Relaxed structures: P42/mnm MoO2(100) on R-3c Ga2O3(01-12)

2 cells of MoO2(100) on 1 of Ga2O3(01-12), with [010] along [2-1-10]; the film is strained by +1.5% and −1.7% in the plane and −0.5% along its normal. The learned potential PET-MAD placed the film on the substrate, for up to three pairs of terminations. DFT then relaxed up to 6 Å on each side of the interface, with the rest of the substrate held and the rest of the film rigid, and the same atoms of each slab alone.

The interface (20 Ga, 10 Mo and 50 O atoms), relaxed in r2SCAN+rVV10:
80
Lattice="4.9855 0 0 0 5.3197 0 0 0 43.2" pbc="T T F"
O 1.763 0.865 6.625
O 0.734 3.525 6.625
Ga 0.178 5.299 7.05
Ga 2.32 2.64 7.05
O 4.029 1.434 7.614
O 3.454 4.095 7.614
Ga 2.539 0.275 8.426
Ga 4.943 2.933 8.425
O 1.713 2.186 8.857
O 0.785 4.846 8.856
O 3.261 0.429 10.211
O 4.22 3.087 10.21
Ga 2.491 2.326 10.582
Ga 0.003 4.985 10.58
O 0.98 1.133 11.339
O 1.513 3.793 11.339
Ga 0 2.605 12.103
Ga 2.493 5.265 12.103
O 3.249 1.842 12.44
O 4.229 4.502 12.44
O 1.736 0.101 13.868
O 0.756 2.76 13.868
Ga 2.493 1.997 14.205
Ga 0 4.657 14.205
O 4.005 0.809 14.97
O 3.473 3.469 14.97
Ga 0 2.281 15.734
Ga 2.493 4.941 15.734
O 1.736 1.518 16.071
O 0.756 4.178 16.071
O 4.229 2.437 17.499
O 3.249 5.097 17.499
Ga 2.493 1.674 17.836
Ga 0 4.333 17.836
O 0.986 0.485 18.605
O 1.508 3.137 18.618
Ga 0.029 1.96 19.378
Ga 2.461 4.612 19.4
O 3.28 1.194 19.68
O 4.214 3.848 19.685
O 1.669 4.809 21.149
O 0.831 2.119 21.177
Ga 2.575 1.383 21.42
Ga 4.928 4.092 21.428
O 3.918 0.217 22.206
O 3.557 2.885 22.214
Ga 0.063 1.621 22.978
Ga 2.568 4.249 23.313
O 1.146 3.066 23.728
O 1.345 0.352 23.752
O 4.168 1.662 24.638
O 3.885 4.317 24.634
Mo 0.247 0.199 25.507
Mo 0.2 3.14 25.565
O 1.36 1.662 26.445
O 1.48 4.34 26.523
O 3.97 0.358 26.952
O 3.859 3.041 27.022
Mo 2.742 1.585 27.923
Mo 2.766 4.474 27.972
O 1.612 0.381 29.039
O 1.688 3.025 28.977
O 4.13 1.683 29.352
O 4.137 4.373 29.378
Mo 0.254 0.372 30.387
Mo 0.254 3.032 30.387
O 1.317 1.701 31.507
O 1.317 4.361 31.507
O 3.817 0.369 31.766
O 3.817 3.029 31.766
Mo 2.728 1.699 32.794
Mo 2.728 4.359 32.794
O 1.682 0.37 33.993
O 1.682 3.03 33.993
O 4.093 1.703 34.32
O 4.093 4.363 34.32
Mo 0.275 0.372 35.2
Mo 0.275 3.032 35.2
O 0.419 1.702 36.561
O 0.419 4.362 36.561

The strained slab of P42/mnm MoO2(100) alone (10 Mo and 20 O atoms), relaxed in r2SCAN+rVV10:
30
Lattice="4.9855 0 0 0 5.3197 0 0 0 25.6" pbc="T T F"
O 0 1.719 6.679
O 4.976 4.319 6.683
Mo 0.261 0.361 8.001
Mo 0.222 3.018 8.078
O 1.497 1.682 8.789
O 1.495 4.356 8.788
O 3.902 0.358 9.248
O 3.802 3.018 9.315
Mo 2.759 1.569 10.409
Mo 2.759 4.468 10.409
O 1.595 0.359 11.446
O 1.678 3.018 11.369
O 4.129 1.673 11.747
O 4.129 4.363 11.747
Mo 0.237 0.358 12.821
Mo 0.237 3.018 12.821
O 1.301 1.688 13.941
O 1.301 4.348 13.941
O 3.8 0.356 14.2
O 3.8 3.015 14.2
Mo 2.711 1.686 15.228
Mo 2.711 4.346 15.228
O 1.666 0.357 16.426
O 1.666 3.017 16.426
O 4.077 1.69 16.754
O 4.077 4.35 16.754
Mo 0.259 0.358 17.634
Mo 0.259 3.018 17.634
O 0.402 1.689 18.995
O 0.402 4.348 18.995
